Relaxed surfaces of PrNiBC (P4/nmm)

Miller indices refer to the conventional cell with roughly a = 3.8 Å, c = 7.6 Å. A slab's termination, or an adsorbate's site, needn't be the most stable one. Unless it was free, the lattice is the bulk crystal's, which may come from another functional.

A (001) slab with C added as an adsorbate (B4C5Ni4Pr4), relaxed in RPBE with the first 10 atoms held:
17
Lattice="3.7945 3.7945 0 -3.7945 3.7945 0 0 0 20.6518" pbc="T T F"
Pr 0.949 0.949 6.578
C -0.949 2.846 6.554
C 2.846 2.846 6.554
Pr 0.949 4.743 6.578
B -0.949 2.846 8.051
B 2.846 2.846 8.051
Ni -0.949 0.949 9.076
Ni -2.846 2.846 9.076
Ni 0.949 2.846 9.076
Ni -0.949 4.743 9.076
B 0.949 0.948 9.876
B 0.949 4.743 10.08
C 0.947 0.95 11.376
C 0.946 4.745 11.586
Pr -0.95 2.847 11.671
Pr 2.845 2.847 11.671
C 0.946 0.951 12.686

A (001) slab with O added as an adsorbate (B4C4Ni4OPr4), relaxed in RPBE with the first 10 atoms held:
17
Lattice="3.7945 3.7945 0 -3.7945 3.7945 0 0 0 20.6518" pbc="T T F"
Pr 0.949 0.949 6.578
C -0.949 2.846 6.554
C 2.846 2.846 6.554
Pr 0.949 4.743 6.578
B -0.949 2.846 8.051
B 2.846 2.846 8.051
Ni -0.949 0.949 9.076
Ni -2.846 2.846 9.076
Ni 0.949 2.846 9.076
Ni -0.949 4.743 9.076
B -2.846 4.734 10.04
B 0.949 4.785 10.112
C 0.949 1.018 11.529
Pr -0.991 2.826 11.559
Pr -0.907 6.62 11.559
C 0.949 4.637 11.651
O 0.949 5.484 12.74

A (001) slab with O added as an adsorbate (B4C4Ni4OPr4), relaxed in RPBE with the first 10 atoms held:
17
Lattice="3.7945 3.7945 0 -3.7945 3.7945 0 0 0 20.6518" pbc="T T F"
Pr 0.949 0.949 6.578
C -0.949 2.846 6.554
C 2.846 2.846 6.554
Pr 0.949 4.743 6.578
B -0.949 2.846 8.051
B 2.846 2.846 8.051
Ni -0.949 0.949 9.076
Ni -2.846 2.846 9.076
Ni 0.949 2.846 9.076
Ni -0.949 4.743 9.076
B -2.837 4.735 10.064
B 0.925 4.767 10.11
Pr -0.921 6.613 11.522
C 0.902 0.995 11.558
Pr -0.97 2.867 11.604
C 1.013 4.679 11.617
O 0.562 5.129 12.808
